Relaxed point defects in Zr4O5N2 (I4cm)

Each is one defect in a periodic cell, named by the atoms that it adds and removes. Nearby atoms may have rearranged, and its site needn't be the most stable one. Unless it was free, the lattice is the bulk crystal's, which may come from another functional.

N in place of one Zr atom (N17O40Zr31, charge +3, atomic moments summing to 1.4 μB), loosely relaxed in r2SCAN:
88
Lattice="0 0 10.0893 10.2102 0 0 0 10.2102 0" pbc="T T T"
Zr 5.054 5.076 0.047
Zr 10.182 10.158 0.046
Zr 7.889 2.783 0.165
Zr 2.341 7.444 0.229
Zr 2.747 2.32 0.317
Zr 7.427 7.853 0.318
N 6.192 1.099 0.43
Zr 0.007 5.111 0.387
N 1.403 3.677 1.15
N 3.718 8.823 1.122
N 8.783 6.509 1.15
O 1.245 1.053 1.306
O 8.882 1.382 1.348
O 4.022 3.765 1.293
O 6.488 3.78 1.348
O 3.675 6.211 1.308
O 6.159 6.352 1.305
O 1.108 8.779 1.308
O 8.872 9.127 1.294
O 8.988 3.882 1.798
O 1.216 6.32 1.837
O 3.716 1.339 1.962
O 6.445 8.823 1.962
Zr 7.697 0.144 2.623
Zr 0.235 2.484 2.561
Zr 5.251 2.589 2.62
Zr 2.58 4.823 2.552
Zr 7.59 5.34 2.561
Zr 4.826 7.612 2.554
Zr 9.929 7.683 2.552
Zr 2.507 9.93 2.554
N 6.225 1.119 3.86
O 1.501 1.188 3.883
O 9.019 1.507 3.894
O 3.925 3.564 3.859
O 6.614 3.912 3.894
O 3.577 6.286 3.874
O 6.294 6.605 3.882
O 1.182 8.682 3.875
O 8.671 9.028 3.861
N 1.121 3.955 3.96
N 9.061 6.226 3.96
N 3.978 9.083 3.966
Zr 0.026 0.018 5.039
Zr 5.124 5.129 5.037
Zr 7.472 2.366 5.263
Zr 2.325 2.748 5.297
Zr 7.856 7.43 5.298
Zr 2.748 7.852 5.264
Zr 0.003 5.107 5.39
Zr 5.098 10.202 5.423
N 8.824 3.717 6.226
N 1.384 6.488 6.213
O 8.849 1.075 6.339
N 3.729 1.391 6.266
O 6.181 3.743 6.339
O 3.712 4.054 6.306
O 4.042 6.505 6.344
N 6.498 8.833 6.267
O 9.16 8.816 6.308
O 1.402 9.146 6.344
O 1.078 1.371 6.352
O 6.477 6.181 6.351
O 6.393 1.288 6.81
O 1.254 3.853 6.857
O 8.958 6.358 6.857
O 3.851 8.955 6.854
Zr 2.469 0.23 7.544
Zr 4.86 2.695 7.522
Zr 5.336 7.571 7.543
Zr 7.801 9.966 7.522
Zr 9.964 2.52 7.579
Zr 7.625 4.858 7.578
Zr 2.601 5.377 7.587
Zr 0.274 7.705 7.587
O 8.834 1.201 8.899
O 1.456 1.551 8.88
O 6.305 3.729 8.898
O 3.568 3.78 8.879
O 3.928 6.538 8.903
O 6.658 6.562 8.878
O 8.886 8.674 8.88
O 1.434 9.032 8.903
N 9.077 3.972 9.028
N 1.141 6.244 9.029
N 4.428 0.989 9.123
N 6.1 9.541 9.128
N 5.54 0.439 9.585

N in place of one Zr atom (N17O40Zr31, charge -1), loosely relaxed in r2SCAN:
88
Lattice="0 0 10.0893 10.2102 0 0 0 10.2102 0" pbc="T T T"
Zr 7.795 2.69 0.246
Zr 2.265 7.369 0.152
Zr 2.839 2.325 0.314
Zr 10.169 5.064 0.347
Zr 7.429 7.944 0.315
N 4.713 9.832 0.268
N 3.964 9.062 0.632
N 1.392 3.714 1.135
N 8.819 6.497 1.135
O 9.185 1.386 1.249
O 6.491 4.079 1.249
O 1.402 1.078 1.286
N 6.546 1.44 1.28
O 4.033 3.787 1.338
O 3.726 6.362 1.331
O 6.183 6.507 1.286
O 1.259 8.831 1.331
O 8.893 9.139 1.338
O 8.953 3.848 1.833
O 1.223 6.329 1.82
O 3.721 1.37 2.045
O 6.476 8.825 2.047
Zr 7.663 0.299 2.534
Zr 0.273 2.514 2.512
Zr 5.405 2.557 2.534
Zr 7.619 5.378 2.512
Zr 2.602 4.836 2.552
Zr 9.941 7.707 2.552
Zr 4.947 7.527 2.681
Zr 2.422 10.053 2.681
O 8.996 1.542 3.846
O 6.648 3.891 3.846
N 3.963 9.068 3.821
O 1.446 1.157 3.871
O 3.904 3.638 3.91
O 3.565 6.3 3.884
O 6.262 6.551 3.871
O 1.195 8.671 3.884
O 8.743 9.01 3.911
N 6.227 1.122 3.994
N 1.128 3.977 3.953
N 9.082 6.234 3.953
Zr 5.098 5.031 5.081
Zr 10.135 10.203 5.081
Zr 7.44 2.335 5.281
Zr 2.348 2.792 5.318
Zr 7.897 7.454 5.318
Zr 2.752 7.857 5.279
Zr 5.104 -0.001 5.359
Zr 10.204 5.099 5.414
N 3.7 1.371 6.107
N 6.476 8.805 6.107
N 8.819 3.715 6.181
N 1.402 6.507 6.197
O 8.803 1.063 6.327
O 1.056 1.431 6.321
O 6.167 3.698 6.328
O 6.536 6.161 6.321
O 4.045 6.449 6.326
O 1.343 9.15 6.326
O 3.699 4.006 6.387
O 9.111 8.805 6.388
O 3.837 8.943 6.801
O 6.317 1.212 6.866
O 1.241 3.878 6.893
O 8.983 6.347 6.893
Zr 2.487 0.327 7.562
Zr 9.886 2.48 7.599
Zr 4.783 2.554 7.622
Zr 7.585 4.782 7.598
Zr 2.639 5.403 7.585
Zr 5.433 7.593 7.563
Zr 0.299 7.744 7.585
Zr 7.659 9.889 7.623
O 8.607 1.196 8.891
N 3.788 1.272 8.884
O 1.068 1.442 8.892
O 6.3 3.502 8.891
O 3.633 4.023 8.948
O 6.547 6.173 8.892
O 3.845 6.729 8.894
O 9.128 8.739 8.949
N 6.378 8.895 8.884
O 1.625 8.95 8.894
N 9.078 3.974 8.99
N 1.114 6.22 9.016
Zr 0.005 0.025 10.087
Zr 5.13 5.109 10.087

N in place of one Zr atom (N17O40Zr31, charge -3), loosely relaxed in r2SCAN:
88
Lattice="0 0 10.0893 10.2102 0 0 0 10.2102 0" pbc="T T T"
Zr 10.184 0.044 0.093
Zr 5.051 5.042 0.05
Zr 2.732 2.237 0.233
Zr 9.964 5.269 0.214
Zr 7.949 2.744 0.327
Zr 2.31 7.386 0.288
Zr 7.384 7.906 0.263
N 1.099 3.593 0.439
Zr 5.087 10.208 0.397
O 1.533 0.834 1.105
N 3.705 8.783 1.149
N 6.506 1.386 1.157
N 8.734 6.594 1.185
O 9.154 1.383 1.313
O 4.02 3.688 1.26
O 6.451 4.016 1.317
O 6.127 6.481 1.267
O 1.021 8.707 1.312
O 8.794 9.156 1.298
O 3.673 6.15 1.361
N 1.519 3.464 1.584
O 8.917 4.014 1.64
O 1.165 6.208 1.755
O 6.333 8.955 1.843
O 3.898 1.2 1.899
Zr 7.785 0.326 2.55
Zr 5.392 2.584 2.542
Zr 7.601 5.361 2.521
Zr 4.793 7.597 2.549
Zr 9.885 7.685 2.573
Zr 2.452 9.912 2.563
Zr 2.613 4.815 2.763
O 8.648 8.929 3.83
O 3.98 3.571 3.872
O 6.675 3.89 3.87
O 3.57 6.319 3.909
O 6.272 6.603 3.861
O 1.184 8.622 3.87
O 1.665 1.04 3.969
N 6.192 1.127 3.971
O 8.917 1.375 3.959
N 9.067 6.193 3.982
N 3.995 9.053 3.983
N 1.332 4.202 4.207
Zr 0.029 0.087 4.99
Zr 5.13 5.079 5.081
Zr 7.483 2.284 5.272
Zr 2.296 2.721 5.252
Zr 7.889 7.441 5.289
Zr 2.779 7.878 5.322
Zr 5.102 10.209 5.407
Zr 0.004 5.11 5.453
N 3.718 1.374 6.224
N 8.797 3.703 6.189
N 1.398 6.531 6.234
N 6.501 8.807 6.212
O 1.037 1.429 6.316
O 6.141 3.687 6.324
O 3.687 4.027 6.333
O 6.496 6.156 6.323
O 9.16 8.822 6.306
O 1.411 9.175 6.332
O 8.842 1.058 6.404
O 4.053 6.481 6.363
O 6.367 1.24 6.882
O 8.946 6.365 6.9
O 3.867 8.94 6.9
O 1.21 3.864 6.98
Zr 2.485 0.279 7.596
Zr 9.891 2.498 7.612
Zr 4.783 2.606 7.592
Zr 7.55 4.786 7.575
Zr 2.592 5.383 7.595
Zr 5.417 7.59 7.606
Zr 0.312 7.77 7.588
Zr 7.731 9.901 7.594
O 1.172 1.432 8.818
O 8.673 1.211 8.93
O 6.226 3.625 8.901
O 3.531 3.87 8.89
N 8.985 3.998 8.942
O 6.673 6.341 8.886
O 3.915 6.573 8.936
O 8.995 8.679 8.899
O 1.572 8.955 8.899
N 4.003 1.088 9.015
N 1.099 6.252 8.98
N 6.212 9.097 9.006

N in place of one Zr atom (N17O40Zr31, charge -5), loosely relaxed in r2SCAN:
88
Lattice="0 0 10.0893 10.2102 0 0 0 10.2102 0" pbc="T T T"
Zr 2.916 2.262 0.298
Zr 7.83 2.709 0.261
Zr 0.012 5.083 0.35
Zr 2.386 7.483 0.256
Zr 7.349 7.944 0.31
N 1.431 3.685 1.138
N 8.801 6.492 1.129
O 9.245 1.383 1.232
O 6.516 4.079 1.24
O 3.697 6.123 1.234
O 1.006 8.795 1.232
N 3.656 8.756 1.249
O 1.461 1.015 1.254
O 6.137 6.496 1.287
O 8.795 9.153 1.295
N 6.65 1.464 1.35
O 4.079 3.74 1.358
O 8.98 3.841 1.834
O 1.244 6.339 1.835
O 6.473 8.824 2.062
O 3.724 1.382 2.166
Zr 0.336 2.459 2.506
Zr 5.416 2.521 2.527
Zr 2.634 4.797 2.534
Zr 7.586 5.39 2.524
Zr 4.796 7.647 2.507
Zr 9.911 7.709 2.517
Zr 2.563 9.897 2.522
Zr 7.686 0.28 2.553
O 8.99 1.55 3.833
O 6.675 3.858 3.839
O 3.535 6.325 3.824
O 1.238 8.612 3.815
O 1.408 1.133 3.855
O 3.934 3.672 3.915
O 6.289 6.521 3.882
O 8.782 8.996 3.892
N 6.242 1.095 4.014
N 1.134 3.957 3.963
N 9.087 6.21 3.956
N 3.99 9.059 3.981
Zr 10.201 0.006 5.032
Zr 5.105 5.066 5.062
Zr 7.43 2.319 5.282
Zr 2.372 2.77 5.322
Zr 7.882 7.42 5.311
Zr 2.776 7.849 5.256
Zr 0.009 5.079 5.401
Zr 5.097 10.184 5.367
N 3.706 1.349 6.06
N 6.501 8.788 6.122
N 8.812 3.707 6.182
N 1.397 6.485 6.19
O 8.823 1.038 6.304
O 1.049 1.438 6.315
O 6.15 3.685 6.318
O 4.058 6.463 6.294
O 1.37 9.147 6.277
O 3.686 4.025 6.382
O 6.533 6.151 6.359
O 9.136 8.777 6.363
O 3.847 8.917 6.844
O 6.352 1.204 6.866
O 1.232 3.862 6.898
O 8.983 6.333 6.886
Zr 2.494 0.288 7.553
Zr 9.885 2.468 7.601
Zr 7.597 4.787 7.607
Zr 2.63 5.402 7.602
Zr 5.439 7.613 7.608
Zr 0.318 7.712 7.597
Zr 7.685 9.86 7.618
Zr 4.831 2.497 7.675
O 1.596 8.943 8.849
N 3.794 0.998 8.881
O 8.57 1.219 8.871
O 1.037 1.424 8.878
O 6.373 3.617 8.859
O 3.57 3.976 8.941
O 6.595 6.231 8.923
O 3.892 6.672 8.864
O 9.118 8.728 8.919
N 6.361 8.94 8.889
N 9.123 3.977 8.993
N 1.117 6.208 8.998
N 4.806 1.601 9.558
Zr 5.109 5.071 10.086
Zr 0.014 10.199 10.082

N in place of one Zr atom (N17O40Zr31, charge -7), loosely relaxed in r2SCAN:
88
Lattice="0 0 10.0893 10.2102 0 0 0 10.2102 0" pbc="T T T"
Zr 2.75 2.363 0.279
Zr 7.85 2.755 0.276
Zr 2.362 7.455 0.281
Zr 7.457 7.843 0.281
Zr 5.105 0.001 0.38
Zr 0 5.105 0.379
N 6.464 1.392 1.173
N 1.39 3.748 1.172
N 8.82 6.461 1.173
N 3.748 8.817 1.172
O 1.458 1.144 1.315
O 9.064 1.46 1.314
O 4.04 3.709 1.327
O 6.501 4.04 1.327
O 3.71 6.167 1.329
O 6.167 6.499 1.33
O 1.145 8.75 1.315
O 8.751 9.065 1.31
O 3.899 1.221 1.904
O 8.989 3.9 1.906
O 1.221 6.311 1.905
O 6.311 8.987 1.905
Zr 7.805 0.289 2.505
Zr 0.294 2.409 2.504
Zr 9.916 7.804 2.504
Zr 2.407 9.917 2.507
Zr 5.401 2.57 2.562
Zr 2.569 4.804 2.561
Zr 7.64 5.404 2.563
Zr 4.805 7.639 2.563
O 1.559 1.19 3.849
O 9.022 1.559 3.845
O 1.186 8.653 3.847
O 8.651 9.02 3.845
O 3.924 3.585 3.889
O 6.624 3.924 3.889
O 3.582 6.282 3.89
O 6.281 6.622 3.891
N 6.215 1.134 3.968
N 1.13 3.995 3.975
N 9.075 6.212 3.975
N 3.995 9.08 3.97
Zr 5.104 5.104 5.09
Zr 7.393 2.328 5.306
Zr 2.331 2.812 5.304
Zr 7.877 7.393 5.306
Zr 2.819 7.88 5.304
Zr 0.002 10.208 5.252
Zr 5.105 0 5.502
Zr 0.001 5.105 5.505
O 8.594 0.94 6.184
O 0.943 1.614 6.189
O 9.272 8.588 6.182
O 1.618 9.268 6.187
N 3.618 1.373 6.254
N 8.835 3.615 6.253
N 1.377 6.594 6.254
N 6.594 8.836 6.257
O 6.151 3.713 6.359
O 3.714 4.058 6.359
O 6.494 6.15 6.362
O 4.058 6.495 6.361
O 6.233 1.266 6.836
O 1.265 3.976 6.837
O 8.943 6.23 6.836
O 3.979 8.945 6.837
Zr 4.748 2.559 7.607
Zr 7.649 4.747 7.608
Zr 2.559 5.457 7.608
Zr 5.461 7.651 7.608
Zr 2.232 0.352 7.736
Zr 9.859 2.232 7.737
Zr 0.35 7.98 7.737
Zr 7.98 9.861 7.736
N 10.208 10.208 7.824
O 8.165 1.458 8.768
O 1.456 2.042 8.771
O 8.748 8.164 8.766
O 2.045 8.752 8.77
O 6.234 3.601 8.933
O 3.601 3.972 8.934
O 6.607 6.236 8.935
O 3.972 6.609 8.934
N 3.984 1.135 9.068
N 9.075 3.985 9.063
N 1.135 6.227 9.063
N 6.227 9.073 9.069
Zr 5.106 5.104 10.071

N in place of one Zr atom (N17O40Zr31, charge +2, atomic moments summing to 0.7 μB), loosely relaxed in r2SCAN:
88
Lattice="0 0 10.0893 10.2102 0 0 0 10.2102 0" pbc="T T T"
Zr -0.001 0.001 0.062
Zr 5.107 5.103 0.062
Zr 2.729 2.375 0.349
Zr 7.855 2.749 0.282
Zr 2.354 7.458 0.278
Zr 7.482 7.833 0.35
Zr -0.001 5.103 0.409
N 6.534 1.429 1.188
N 1.417 3.688 1.166
N 8.794 6.521 1.166
N 3.677 8.782 1.182
O 1.353 1.046 1.295
O 9.152 1.413 1.275
O 4.058 3.752 1.294
O 6.519 4.046 1.274
O 3.692 6.167 1.275
O 6.151 6.457 1.295
O 1.063 8.797 1.275
O 8.858 9.163 1.294
O 1.229 6.333 1.849
O 8.982 3.876 1.851
O 3.743 1.358 1.952
O 6.463 8.847 1.952
Zr 7.645 0.279 2.509
Zr 5.385 2.539 2.509
Zr 4.828 7.664 2.516
Zr 2.559 9.933 2.516
Zr 0.277 2.478 2.575
Zr 2.628 4.828 2.575
Zr 7.583 5.381 2.575
Zr 9.934 7.732 2.575
O 8.998 1.537 3.844
O 6.642 3.892 3.844
O 3.568 6.316 3.845
O 1.212 8.672 3.845
O 1.492 1.195 3.88
O 3.91 3.61 3.879
O 6.3 6.597 3.88
O 8.716 9.014 3.879
N 6.222 1.116 4.005
N 1.131 3.973 3.977
N 9.08 6.236 3.977
N 3.991 9.096 4
Zr 10.209 0.002 4.971
Zr 5.108 5.103 4.97
Zr 7.452 2.346 5.247
Zr 2.76 7.865 5.245
Zr 2.345 2.762 5.282
Zr 7.867 7.449 5.282
Zr 5.107 0.001 5.445
Zr 0.002 5.106 5.391
N 8.83 3.724 6.24
N 1.385 6.49 6.243
O 8.835 1.074 6.29
O 1.042 1.382 6.326
N 3.716 1.389 6.309
O 6.18 3.729 6.291
O 3.726 4.062 6.324
O 6.488 6.146 6.325
O 4.033 6.481 6.289
N 6.495 8.82 6.309
O 9.168 8.831 6.325
O 1.377 9.138 6.289
O 6.379 1.273 6.916
O 1.264 3.842 6.859
O 8.948 6.369 6.859
O 3.832 8.936 6.913
Zr 2.365 0.234 7.488
Zr 4.873 2.74 7.489
Zr 5.34 7.469 7.488
Zr 7.846 9.978 7.489
Zr 9.943 2.525 7.595
Zr 7.63 4.837 7.595
Zr 2.586 5.368 7.592
Zr 0.264 7.69 7.592
O 8.778 1.19 8.869
O 1.399 1.533 8.881
O 3.571 3.707 8.881
O 6.296 3.672 8.869
O 3.911 6.541 8.868
O 6.639 6.503 8.881
O 8.812 8.675 8.88
O 1.436 9.015 8.868
N 9.107 4.002 9.027
N 1.108 6.212 9.028
N 4.275 0.832 9.112
N 5.938 9.38 9.112
N 5.107 0.001 9.177

N in place of one Zr atom (N17O40Zr31, charge +4, atomic moments summing to 2.1 μB), loosely relaxed in r2SCAN:
88
Lattice="0 0 10.0893 10.2102 0 0 0 10.2102 0" pbc="T T T"
Zr 5.062 5.072 0.037
Zr 10.178 10.167 0.036
Zr 7.874 2.769 0.155
Zr 2.318 7.423 0.201
Zr 2.737 2.344 0.315
Zr 7.45 7.841 0.315
N 6.164 1.06 0.369
Zr 10.202 5.096 0.385
N 1.394 3.687 1.154
N 8.793 6.499 1.154
N 3.821 8.924 1.244
O 1.214 1.066 1.309
O 4.013 3.809 1.302
O 3.681 6.274 1.326
O 6.173 6.319 1.308
O 1.17 8.785 1.326
O 8.915 9.119 1.302
O 8.849 1.375 1.352
O 6.48 3.744 1.352
O 8.979 3.874 1.794
O 1.212 6.316 1.815
O 3.683 1.383 1.961
O 6.49 8.788 1.961
Zr 7.706 0.125 2.635
Zr 0.219 2.502 2.561
Zr 5.231 2.599 2.634
Zr 2.573 4.833 2.554
Zr 7.607 5.324 2.56
Zr 4.889 7.534 2.584
Zr 9.939 7.677 2.555
Zr 2.43 9.993 2.584
N 6.22 1.115 3.847
O 1.504 1.197 3.882
O 9.02 1.507 3.899
O 3.918 3.57 3.873
O 6.613 3.914 3.899
O 3.589 6.271 3.89
O 6.302 6.608 3.882
O 1.167 8.694 3.89
O 8.676 9.022 3.872
N 3.971 9.075 3.886
N 1.119 3.958 3.959
N 9.064 6.223 3.959
Zr 0.013 0.017 5.055
Zr 5.123 5.117 5.056
Zr 7.476 2.371 5.26
Zr 2.334 2.755 5.3
Zr 7.861 7.439 5.3
Zr 2.735 7.839 5.254
Zr 5.119 0.013 5.407
Zr 0.004 5.108 5.39
N 8.825 3.718 6.219
N 1.395 6.5 6.21
O 8.844 1.081 6.349
O 1.081 1.379 6.347
N 3.736 1.394 6.254
O 6.188 3.737 6.35
O 3.718 4.051 6.318
O 6.484 6.185 6.346
N 6.499 8.84 6.255
O 9.156 8.822 6.318
O 4.041 6.501 6.357
O 1.396 9.146 6.356
O 6.379 1.273 6.799
O 3.855 8.96 6.784
O 1.257 3.864 6.858
O 8.969 6.361 6.858
Zr 2.48 0.237 7.536
Zr 4.859 2.687 7.523
Zr 5.343 7.585 7.536
Zr 7.794 9.963 7.523
Zr 9.971 2.52 7.583
Zr 7.625 4.865 7.583
Zr 2.616 5.375 7.585
Zr 0.27 7.72 7.585
O 8.844 1.189 8.902
O 1.456 1.548 8.88
O 6.294 3.738 8.902
O 3.571 3.789 8.885
O 3.914 6.57 8.92
O 6.654 6.561 8.88
O 8.895 8.675 8.886
O 1.466 9.018 8.92
N 9.068 3.962 9.025
N 1.144 6.248 9.034
N 4.381 0.95 9.096
N 6.055 9.486 9.096
N 5.495 0.39 9.539

N in place of one Zr atom (N17O40Zr31, charge -2, atomic moments summing to 0.7 μB), loosely relaxed in r2SCAN:
88
Lattice="0 0 10.0893 10.2102 0 0 0 10.2102 0" pbc="T T T"
Zr 7.806 2.701 0.247
Zr 2.287 7.392 0.185
Zr 2.851 2.309 0.318
Zr 10.178 5.072 0.343
Zr 7.414 7.956 0.317
N 4.601 9.711 0.352
N 3.827 8.93 0.772
N 1.399 3.713 1.13
N 8.818 6.504 1.13
O 9.2 1.392 1.242
O 6.497 4.095 1.241
O 1.422 1.064 1.279
N 6.558 1.453 1.282
O 4.047 3.756 1.328
O 3.725 6.28 1.302
O 6.169 6.527 1.279
O 1.175 8.831 1.303
O 8.861 9.151 1.328
O 8.96 3.855 1.834
O 1.23 6.336 1.836
O 3.725 1.376 2.084
O 6.48 8.83 2.082
Zr 7.662 0.309 2.533
Zr 0.288 2.501 2.509
Zr 5.414 2.557 2.533
Zr 2.607 4.821 2.547
Zr 7.606 5.392 2.509
Zr 9.926 7.712 2.547
Zr 4.902 7.568 2.641
Zr 2.463 10.008 2.641
O 9.002 1.556 3.84
O 6.661 3.896 3.84
O 1.454 1.139 3.861
O 3.916 3.661 3.905
O 3.549 6.325 3.858
O 6.244 6.56 3.861
O 1.22 8.655 3.858
O 8.765 9.021 3.905
N 3.97 9.075 3.889
N 6.233 1.128 3.999
N 1.127 3.971 3.954
N 9.076 6.233 3.955
Zr 10.163 -0.001 5.07
Zr 5.104 5.058 5.07
Zr 7.443 2.338 5.281
Zr 2.351 2.791 5.317
Zr 7.896 7.457 5.317
Zr 2.759 7.864 5.287
Zr 5.108 0.003 5.366
Zr 10.206 5.101 5.412
N 3.707 1.38 6.106
N 6.484 8.812 6.107
N 8.82 3.715 6.179
N 1.398 6.504 6.193
O 8.817 1.061 6.314
O 1.064 1.435 6.326
O 6.166 3.712 6.314
O 6.54 6.169 6.326
O 4.05 6.462 6.308
O 1.357 9.156 6.308
O 3.697 4.017 6.379
O 9.122 8.802 6.38
O 3.845 8.95 6.83
O 6.331 1.226 6.87
O 1.24 3.877 6.891
O 8.982 6.345 6.891
Zr 2.5 0.329 7.58
Zr 9.885 2.481 7.598
Zr 4.782 2.565 7.62
Zr 7.586 4.781 7.598
Zr 2.638 5.414 7.59
Zr 5.435 7.605 7.58
Zr 0.309 7.744 7.59
Zr 7.67 9.888 7.621
O 8.598 1.211 8.88
N 3.782 1.296 8.874
O 1.061 1.448 8.894
O 6.315 3.492 8.88
O 3.636 4.027 8.943
O 6.553 6.166 8.894
O 3.864 6.702 8.876
O 9.132 8.741 8.944
N 6.401 8.888 8.874
O 1.597 8.969 8.876
N 9.088 3.983 8.99
N 1.118 6.223 9.005
Zr 0.012 0.011 10.083
Zr 5.115 5.117 10.083

N in place of one Zr atom (N17O40Zr31, charge -4, atomic moments summing to 0.7 μB), loosely relaxed in r2SCAN:
88
Lattice="0 0 10.0893 10.2102 0 0 0 10.2102 0" pbc="T T T"
Zr 7.835 2.712 0.257
Zr 0.011 5.085 0.349
Zr 2.39 7.478 0.26
Zr 7.346 7.94 0.305
Zr 2.868 2.259 0.368
N 1.426 3.677 1.144
N 8.803 6.492 1.122
O 9.226 1.385 1.236
O 6.512 4.074 1.232
O 3.7 6.122 1.238
O 1.006 8.792 1.232
O 1.428 1.013 1.287
N 6.615 1.451 1.313
O 6.136 6.494 1.287
N 3.652 8.761 1.253
O 8.794 9.156 1.285
O 4.069 3.736 1.359
O 8.976 3.842 1.833
O 1.245 6.336 1.835
O 6.471 8.823 2.056
O 3.71 1.383 2.155
Zr 7.667 0.277 2.533
Zr 0.317 2.462 2.525
Zr 5.417 2.529 2.524
Zr 2.632 4.803 2.541
Zr 7.585 5.39 2.519
Zr 4.797 7.653 2.506
Zr 9.906 7.709 2.513
Zr 2.554 9.885 2.534
O 8.985 1.545 3.83
O 6.68 3.856 3.826
O 3.541 6.323 3.829
O 1.23 8.616 3.822
O 1.415 1.147 3.877
O 3.93 3.667 3.915
O 6.285 6.522 3.88
O 8.776 9.003 3.882
N 6.235 1.1 4.011
N 1.128 3.961 3.966
N 9.084 6.212 3.954
N 3.987 9.065 3.993
Zr 5.106 5.087 5.045
Zr 10.196 10.203 5.027
Zr 7.448 2.317 5.264
Zr 2.357 2.766 5.308
Zr 7.881 7.422 5.303
Zr 2.781 7.844 5.261
Zr 0.004 5.09 5.401
Zr 5.1 10.186 5.376
N 3.704 1.368 6.107
N 6.501 8.795 6.119
N 8.82 3.705 6.185
N 1.405 6.478 6.198
O 8.826 1.04 6.299
O 1.061 1.41 6.334
O 6.158 3.687 6.298
O 4.058 6.464 6.297
O 1.379 9.141 6.286
O 3.702 4.017 6.38
O 6.534 6.153 6.359
O 9.142 8.773 6.355
O 6.355 1.217 6.878
O 1.243 3.848 6.883
O 8.985 6.336 6.89
O 3.848 8.931 6.86
Zr 2.465 0.267 7.546
Zr 4.863 2.54 7.591
Zr 9.891 2.468 7.602
Zr 7.609 4.793 7.605
Zr 2.634 5.388 7.607
Zr 5.442 7.612 7.612
Zr 0.32 7.701 7.601
Zr 7.699 9.86 7.615
O 6.375 3.615 8.843
N 3.82 0.992 8.923
O 8.594 1.216 8.869
O 1.086 1.444 8.888
O 3.598 3.926 8.932
O 6.599 6.236 8.925
O 3.899 6.651 8.866
O 9.123 8.731 8.913
N 6.363 8.949 8.884
O 1.606 8.953 8.852
N 9.125 3.974 8.993
N 1.123 6.203 8.998
N 4.765 1.634 9.542
Zr 5.107 5.073 10.081
Zr 0.007 10.2 10.087

N in place of one Zr atom (N17O40Zr31, charge -6, atomic moments summing to 0.7 μB), loosely relaxed in r2SCAN:
88
Lattice="0 0 10.0893 10.2102 0 0 0 10.2102 0" pbc="T T T"
Zr 2.759 2.366 0.273
Zr 7.846 2.762 0.272
Zr 2.366 7.449 0.276
Zr 7.451 7.841 0.274
Zr 5.105 0 0.377
Zr 0 5.105 0.375
N 6.46 1.398 1.169
N 1.397 3.752 1.169
N 8.813 6.456 1.168
N 3.753 8.812 1.168
O 1.46 1.148 1.309
O 9.06 1.461 1.31
O 4.045 3.708 1.332
O 6.501 4.045 1.332
O 3.709 6.164 1.333
O 6.164 6.5 1.334
O 1.149 8.748 1.31
O 8.749 9.059 1.308
O 3.898 1.219 1.899
O 8.991 3.898 1.899
O 1.219 6.31 1.899
O 6.31 8.989 1.899
Zr 7.786 0.291 2.477
Zr 0.295 2.424 2.477
Zr 9.915 7.785 2.477
Zr 2.424 9.915 2.478
Zr 5.406 2.576 2.573
Zr 2.576 4.801 2.573
Zr 7.634 5.408 2.573
Zr 4.801 7.632 2.574
O 1.529 1.169 3.848
O 9.041 1.529 3.847
O 1.167 8.68 3.848
O 8.679 9.039 3.848
O 3.92 3.578 3.895
O 6.631 3.919 3.895
O 3.576 6.288 3.896
O 6.287 6.629 3.896
N 6.231 1.128 3.973
N 1.125 3.979 3.977
N 9.082 6.228 3.977
N 3.98 9.085 3.972
Zr 0 10.209 5.049
Zr 5.105 5.104 5.094
Zr 7.417 2.305 5.324
Zr 2.308 2.79 5.322
Zr 7.901 7.419 5.324
Zr 2.795 7.904 5.321
Zr 5.105 0 5.484
Zr 0.001 5.104 5.486
O 8.692 0.941 6.23
N 3.631 1.376 6.247
O 0.941 1.518 6.23
N 8.832 3.631 6.245
N 1.379 6.58 6.246
O 9.269 8.691 6.229
N 6.578 8.833 6.247
O 1.519 9.268 6.229
O 6.158 3.707 6.359
O 3.707 4.051 6.358
O 6.502 6.157 6.36
O 4.052 6.503 6.359
O 6.265 1.252 6.838
O 1.252 3.943 6.837
O 8.957 6.264 6.837
O 3.945 8.958 6.838
Zr 4.764 2.565 7.606
Zr 7.643 4.764 7.607
Zr 2.566 5.442 7.606
Zr 5.446 7.644 7.607
Zr 2.282 0.342 7.731
Zr 9.868 2.282 7.732
Zr 0.341 7.928 7.732
Zr 7.927 9.866 7.731
N -0.001 10.209 8.032
O 8.179 1.471 8.766
O 1.472 2.027 8.767
O 8.735 8.18 8.765
O 2.029 8.737 8.767
O 6.242 3.61 8.93
O 3.61 3.965 8.93
O 6.599 6.244 8.931
O 3.964 6.6 8.93
N 3.994 1.132 9.056
N 9.079 3.994 9.051
N 1.133 6.216 9.051
N 6.215 9.077 9.057
Zr 5.105 5.104 10.083
